Relaxed structures: P63/mmc TaS2(0001) on P213 CoSi(110)

11 cells of TaS2(0001) on 4 of CoSi(110), with [5-4-10] along [001]; the film is strained by +4.8% and −1.7% in the plane and −0.8% along its normal. The learned potential PET-MAD placed the film on the substrate, for up to three pairs of terminations. DFT then relaxed up to 6 Å on each side of the interface, with the rest of the substrate held and the rest of the film rigid, and the same atoms of each slab alone.

The interface (64 Co, 44 S, 64 Si and 22 Ta atoms), relaxed in r2SCAN+rVV10:
194
Lattice="8.7518 0 0 0 12.3769 0 0 0 35.84" pbc="T T F"
Si 2.651 6.063 6.54
Si 7.027 6.063 6.54
Si 2.651 12.252 6.54
Si 7.027 12.252 6.54
Si 1.74 3.649 7.098
Si 6.116 3.649 7.098
Co 0.485 5.526 7.113
Co 4.861 5.526 7.113
Si 1.74 9.838 7.098
Si 6.116 9.838 7.098
Co 0.485 11.714 7.113
Co 4.861 11.714 7.113
Co 3.889 3.165 7.756
Co 8.265 3.165 7.756
Co 3.889 9.353 7.756
Co 8.265 9.353 7.756
Co 1.746 1.526 7.927
Co 6.121 1.526 7.927
Co 1.746 7.715 7.927
Co 6.121 7.715 7.927
Si 3.974 1.011 8.432
Si 8.35 1.011 8.432
Si 3.974 7.2 8.432
Si 8.35 7.2 8.432
Co 2.652 5.308 8.674
Co 7.028 5.308 8.674
Co 2.652 11.496 8.674
Co 7.028 11.496 8.674
Si 0.41 4.651 9.185
Si 4.786 4.651 9.185
Si 0.41 10.839 9.185
Si 4.786 10.839 9.185
Si 2.595 3.07 9.549
Si 6.971 3.07 9.549
Si 2.595 9.258 9.549
Si 6.971 9.258 9.549
Si 1.777 0.593 10.121
Si 6.153 0.593 10.121
Co 0.465 2.43 10.145
Co 4.841 2.43 10.145
Si 1.777 6.781 10.121
Si 6.153 6.781 10.121
Co 0.465 8.618 10.145
Co 4.841 8.618 10.145
Co 3.909 0.003 10.794
Co 8.285 0.003 10.794
Co 3.909 6.191 10.794
Co 8.285 6.191 10.794
Co 1.726 4.641 11.041
Co 6.102 4.641 11.041
Co 1.726 10.829 11.041
Co 6.102 10.829 11.041
Co 2.651 2.203 11.68
Co 7.027 2.203 11.68
Si 3.966 4.063 11.668
Si 8.342 4.063 11.668
Co 2.651 8.391 11.68
Co 7.027 8.391 11.68
Si 3.966 10.252 11.668
Si 8.342 10.252 11.668
Si 0.41 1.547 12.244
Si 4.786 1.547 12.244
Si 0.41 7.736 12.244
Si 4.786 7.736 12.244
Si 2.598 0 12.632
Si 6.974 0 12.632
Si 2.598 6.188 12.632
Si 6.974 6.188 12.632
Si 1.764 3.659 13.219
Si 6.148 3.663 13.23
Co 0.462 5.543 13.201
Co 4.84 5.54 13.2
Si 1.78 9.858 13.239
Si 6.155 9.86 13.234
Co 0.466 11.726 13.225
Co 4.837 11.725 13.22
Co 3.921 3.081 13.862
Co 8.282 3.088 13.868
Co 3.912 9.286 13.881
Co 8.304 9.293 13.876
Co 1.716 1.534 14.125
Co 6.085 1.542 14.135
Co 1.725 7.742 14.13
Co 6.098 7.74 14.133
Co 2.646 5.282 14.711
Co 7.029 5.299 14.728
Si 3.953 0.95 14.777
Si 8.328 0.97 14.77
Si 3.964 7.156 14.755
Si 8.349 7.166 14.754
Co 2.625 11.473 14.776
Co 7.042 11.492 14.759
Si 0.395 4.664 15.313
Si 4.784 4.656 15.313
Si 4.776 10.836 15.339
Si 0.44 10.846 15.371
Si 2.572 3.094 15.691
Si 6.979 9.245 15.748
Si 6.945 3.102 15.767
Si 2.623 9.263 15.817
Co 4.825 2.435 16.312
Co 0.424 2.466 16.291
Si 1.817 6.718 16.348
Si 6.204 6.737 16.338
Co 0.481 8.617 16.337
Si 6.143 0.558 16.439
Co 4.832 8.602 16.357
Si 1.762 0.504 16.451
Co 3.916 6.149 16.872
Co 8.313 6.205 16.909
Co 3.89 12.31 16.935
Co 8.266 0.03 16.954
Co 1.65 4.587 17.122
Co 6.07 10.771 17.12
Co 6.016 4.629 17.151
Co 1.698 10.737 17.309
Co 2.608 2.227 17.715
Si 8.246 10.316 17.721
Si 3.874 4.135 17.867
Si 8.27 4.214 17.923
Co 7.153 8.349 17.892
Co 6.892 2.348 18.003
Co 2.761 8.213 17.95
Si 4.002 10.222 17.963
Si 4.664 1.403 18.338
Si 0.289 1.612 18.306
Si 4.964 7.449 18.319
Si 0.533 7.544 18.362
S 2.432 7.638 20.126
S 7.781 8.655 20.134
S 6.434 2.847 20.249
S 3.25 4.071 20.228
S 8.695 5.056 20.179
S 1.554 10.919 20.209
S 5.468 6.439 20.252
S 4.678 9.87 20.283
S 7.114 11.981 20.313
S 4.05 0.775 20.389
S 0.83 1.805 20.396
Ta 0.467 7.089 21.581
Ta 6.855 4.845 21.744
Ta 3.614 5.974 21.745
Ta 1.332 3.781 21.801
Ta 6.016 8.28 21.818
Ta 2.799 9.464 21.8
Ta 8.441 10.527 21.773
Ta 2.117 0.295 21.866
Ta 7.662 1.406 21.907
Ta 4.525 2.661 21.867
Ta 5.307 11.629 21.91
S 8.725 5.267 23.229
S 5.521 6.36 23.249
S 2.285 7.487 23.171
S 7.96 8.548 23.189
S 0.834 1.88 23.329
S 6.414 3.01 23.331
S 3.177 4.147 23.334
S 4.702 9.705 23.337
S 3.983 0.763 23.377
S 1.519 10.848 23.372
S 7.176 11.92 23.427
S 5.881 1.09 26.254
S 2.698 2.215 26.254
S 8.268 3.34 26.254
S 5.085 4.465 26.254
S 1.903 5.59 26.254
S 7.472 6.715 26.254
S 4.29 7.841 26.254
S 1.107 8.966 26.254
S 6.676 10.091 26.254
S 3.494 11.216 26.254
S 0.311 12.341 26.254
Ta 2.19 0.332 27.782
Ta 7.759 1.458 27.782
Ta 4.576 2.583 27.782
Ta 1.394 3.708 27.782
Ta 6.963 4.833 27.782
Ta 3.781 5.958 27.782
Ta 0.598 7.083 27.782
Ta 6.168 8.209 27.782
Ta 2.985 9.334 27.782
Ta 8.555 10.459 27.782
Ta 5.372 11.584 27.782
S 5.878 1.09 29.324
S 2.696 2.215 29.324
S 8.265 3.34 29.324
S 5.082 4.465 29.324
S 1.9 5.59 29.324
S 7.469 6.716 29.324
S 4.287 7.841 29.324
S 1.104 8.966 29.324
S 6.674 10.091 29.324
S 3.491 11.216 29.324
S 0.309 12.342 29.324

The strained slab of P63/mmc TaS2(0001) alone (44 S and 22 Ta atoms), relaxed in r2SCAN+rVV10:
66
Lattice="8.7518 0 0 0 12.3769 0 0 0 22.4" pbc="T T F"
S 3.904 0.703 6.635
S 0.721 1.829 6.635
S 6.29 2.954 6.636
S 3.108 4.08 6.636
S 8.678 5.204 6.635
S 5.495 6.33 6.635
S 2.312 7.455 6.635
S 7.882 8.58 6.635
S 4.699 9.705 6.635
S 1.516 10.83 6.636
S 7.086 11.956 6.635
Ta 2.023 0.32 8.177
Ta 7.593 1.445 8.177
Ta 4.409 2.569 8.177
Ta 1.228 3.694 8.177
Ta 6.798 4.821 8.177
Ta 3.614 5.946 8.177
Ta 0.431 7.07 8.177
Ta 6.001 8.195 8.177
Ta 2.819 9.32 8.177
Ta 8.387 10.446 8.177
Ta 5.206 11.571 8.177
S 3.904 0.703 9.711
S 0.721 1.828 9.711
S 6.29 2.954 9.71
S 3.109 4.079 9.711
S 8.678 5.204 9.711
S 5.495 6.329 9.711
S 2.312 7.454 9.711
S 7.882 8.579 9.711
S 4.699 9.704 9.711
S 1.517 10.829 9.711
S 7.086 11.955 9.711
S 5.891 1.085 12.67
S 2.709 2.211 12.67
S 8.278 3.336 12.67
S 5.096 4.461 12.67
S 1.913 5.586 12.67
S 7.483 6.711 12.67
S 4.3 7.837 12.67
S 1.118 8.962 12.67
S 6.687 10.087 12.67
S 3.505 11.212 12.67
S 0.322 12.337 12.67
Ta 2.2 0.328 14.198
Ta 7.77 1.454 14.198
Ta 4.587 2.579 14.198
Ta 1.405 3.704 14.198
Ta 6.974 4.829 14.198
Ta 3.791 5.954 14.198
Ta 0.609 7.079 14.198
Ta 6.178 8.204 14.198
Ta 2.996 9.33 14.198
Ta 8.565 10.455 14.198
Ta 5.383 11.58 14.198
S 5.889 1.086 15.74
S 2.706 2.211 15.74
S 8.275 3.336 15.74
S 5.093 4.461 15.74
S 1.911 5.586 15.74
S 7.48 6.712 15.74
S 4.297 7.837 15.74
S 1.115 8.962 15.74
S 6.684 10.087 15.74
S 3.502 11.212 15.74
S 0.319 12.337 15.74
